Relaxed crystal structures

Zn5TeS4 (I-4m2), relaxed in r2SCAN:
{"group": "I-4m2", "cell": {"a": 3.929, "c": 27.476}, "sites": [["Zn", "2a", 0, 0, 0], ["Zn", "4e", 0, 0, 0.1891], ["Zn", "4e", 0, 0, 0.4057], ["Te", "2c", 0, 0.5, 0.25], ["S", "4f", 0, 0.5, 0.0472], ["S", "4f", 0, 0.5, 0.6416]]}

Zn5SeS4 (I-4m2), relaxed in r2SCANh:
{"group": "I-4m2", "cell": {"a": 3.852, "c": 27.207}, "sites": [["Zn", "2a", 0, 0, 0], ["Zn", "4e", 0, 0, 0.1958], ["Zn", "4e", 0, 0, 0.4022], ["Se", "2c", 0, 0.5, 0.25], ["S", "4f", 0, 0.5, 0.0489], ["S", "4f", 0, 0.5, 0.6468]]}
